Relaxed crystal structures

ErNbN2 (P63/mmc), relaxed in r2SCAN:
{"group": "P6_3/mmc", "cell": {"a": 3.168, "c": 10.963}, "sites": [["Er", "2a", 0, 0, 0], ["Nb", "2c", "1/3", "2/3", 0.25], ["N", "4f", "1/3", "2/3", 0.6302]]}

ErNbN2 (R-3m), relaxed in r2SCAN:
{"group": "R-3m", "cell": {"a": 3.224, "c": 15.99}, "sites": [["Er", "3a", 0, 0, 0], ["Nb", "3b", 0, 0, 0.5], ["N", "6c", 0, 0, 0.2439]]}
